Relaxed surfaces of TaMn2B4 (Immm)

Miller indices refer to the conventional cell with roughly a = 3.0 Å, b = 3.2 Å, c = 12.9 Å. A slab's termination, or an adsorbate's site, needn't be the most stable one. Unless it was free, the lattice is the bulk crystal's, which may come from another functional.

A (112) slab (20 B, 10 Mn and 5 Ta atoms, net moment 25.2 μB), relaxed in r2SCAN:
35
Lattice="4.3715 0 0 -0.0962 6.8221 0 0 0 24.0433" pbc="T T F"
B 1.171 1.403 7.554
B 0.011 5.2 7.576
Mn 3.306 1.902 7.657
B 0.084 0.085 7.822
Ta 2.176 6.099 7.91
Mn 1.117 3.42 8.204
B 3.32 4.014 8.224
B 3.437 0.684 9.494
B 2.285 4.534 9.634
Mn 1.227 1.239 9.722
Ta 0.095 5.41 9.945
Mn 3.424 2.75 10.235
B 2.272 6.274 10.203
B 1.241 3.294 10.401
B 1.339 0.018 11.579
Mn 3.513 0.552 11.744
B 0.193 3.857 11.735
Ta 2.378 4.725 12.022
Mn 1.339 2.076 12.299
B 0.192 5.594 12.309
B 3.513 2.611 12.464
B 3.515 6.157 13.643
B 2.485 3.177 13.841
Mn 1.332 6.701 13.809
Ta 0.29 4.041 14.098
Mn 3.626 1.39 14.322
B 2.471 4.917 14.41
B 1.415 1.945 14.549
B 1.436 5.437 15.819
Mn 3.64 6.031 15.839
Ta 2.581 3.352 16.133
B 0.398 2.544 16.221
Mn 1.547 0.726 16.386
B 3.681 1.226 16.489
B 0.374 4.251 16.468

A (110) slab (40 B, 20 Mn and 10 Ta atoms, net moment 49.9 μB), relaxed in r2SCAN:
70
Lattice="4.3715 0 0 0 12.9265 0 0 0 25.818" pbc="T T F"
B 2.198 0.854 7.511
B 2.198 12.072 7.511
Ta 4.355 0 7.604
B 1.126 1.832 8.462
B 1.126 11.095 8.462
Mn 3.298 2.389 8.638
Mn 1.1 3.99 8.553
B 3.358 4.493 8.62
B 3.358 8.433 8.62
Mn 1.1 8.937 8.553
Mn 3.298 10.537 8.638
B 2.26 5.571 9.392
B 2.26 7.355 9.392
Ta 0.07 6.463 9.54
Ta 2.275 0 9.731
B 0.093 0.912 9.682
B 0.093 12.015 9.682
Mn 3.401 4.012 10.728
B 1.254 4.604 10.671
B 1.254 8.322 10.671
Mn 3.401 8.914 10.728
B 3.421 1.865 10.787
Mn 1.233 2.415 10.784
Mn 1.233 10.511 10.784
B 3.421 11.062 10.787
B 0.183 5.552 11.719
Ta 2.377 6.463 11.708
B 0.183 7.374 11.719
Ta 0.187 0 11.9
B 2.375 0.913 11.898
B 2.375 12.014 11.898
Mn 3.524 2.425 12.949
Mn 1.329 4.038 12.87
B 3.525 4.598 12.856
B 3.525 8.328 12.856
Mn 1.329 8.889 12.87
Mn 3.524 10.501 12.949
B 1.328 1.865 12.962
B 1.328 11.062 12.962
B 2.478 5.55 13.92
Ta 0.295 6.463 13.918
B 2.478 7.376 13.92
Ta 2.475 0 14.11
B 0.298 0.911 14.099
B 0.298 12.016 14.099
Mn 3.619 4.048 15.034
B 1.432 4.598 15.031
B 1.432 8.328 15.031
Mn 3.619 8.878 15.034
B 3.599 1.859 15.147
Mn 1.452 2.451 15.09
Mn 1.452 10.475 15.09
B 3.599 11.067 15.147
B 0.388 5.552 16.136
Ta 2.577 6.463 16.087
B 0.388 7.375 16.136
Ta 0.411 0 16.278
B 2.592 0.892 16.426
B 2.592 12.034 16.426
B 1.494 1.97 17.198
Mn 1.555 4.074 17.18
Mn 1.555 8.852 17.18
B 1.494 10.957 17.198
Mn 3.752 2.473 17.265
Mn 3.752 10.453 17.265
B 3.727 4.632 17.356
B 3.727 8.295 17.356
Ta 0.498 6.463 18.214
B 2.654 5.609 18.307
B 2.654 7.318 18.307

A (001) slab (8 B, 4 Mn and 2 Ta atoms, net moment 11.9 μB), relaxed in r2SCAN:
14
Lattice="3.0223 0 0 0 3.1584 0 0 0 26.2148" pbc="T T F"
Mn 1.511 0 7.414
B 0 1.579 8.035
B 1.511 1.579 8.962
Ta 0 0 9.891
B 1.511 1.579 10.819
B 0 1.579 11.767
Mn 1.511 0 12.291
Mn 0 1.579 13.924
B 1.511 0 14.447
B 0 0 15.396
Ta 1.511 1.579 16.324
B 0 0 17.253
B 1.511 0 18.18
Mn 0 1.579 18.801

A (015) slab (24 B, 12 Mn and 6 Ta atoms, net moment 32.5 μB), relaxed in r2SCAN:
42
Lattice="3.0223 0 0 1.5111 10.2039 0 0 0 25.8042" pbc="T T F"
B 3.022 7.324 7.526
B 1.511 3.185 7.6
Mn 1.511 1.004 7.782
Ta 3.022 4.912 7.919
B 1.511 6.685 7.895
B 3.022 2.565 8.034
Mn 1.511 8.838 8.035
B 3.022 9.719 9.44
B 1.511 5.542 9.58
Mn 1.511 3.38 9.798
Ta 3.022 7.319 9.911
Mn 3.022 1.121 10.007
B 1.511 9.126 10.195
B 3.022 4.927 10.304
B 1.511 1.974 11.45
B 1.511 7.971 11.613
Mn 1.511 5.788 11.766
Ta 3.022 9.78 11.902
Mn 3.022 3.552 12.032
B 3.022 1.378 12.188
B 3.022 7.364 12.346
B 1.511 4.429 13.458
B 3.022 0.21 13.616
Mn 1.511 8.241 13.772
Ta 1.511 2.012 13.903
Mn 3.022 6.005 14.038
B 3.022 3.821 14.192
B 3.022 9.818 14.354
B 1.511 6.865 15.5
B 3.022 2.666 15.609
Mn 3.022 0.467 15.797
Ta 1.511 4.473 15.894
Mn 3.022 8.412 16.007
B 3.022 6.25 16.224
B 1.511 2.073 16.364
Mn 3.022 2.955 17.769
B 1.511 9.227 17.77
B 3.022 5.107 17.909
Ta 1.511 6.88 17.885
Mn 1.511 0.584 18.022
B 3.022 8.607 18.204
B 1.511 4.468 18.278
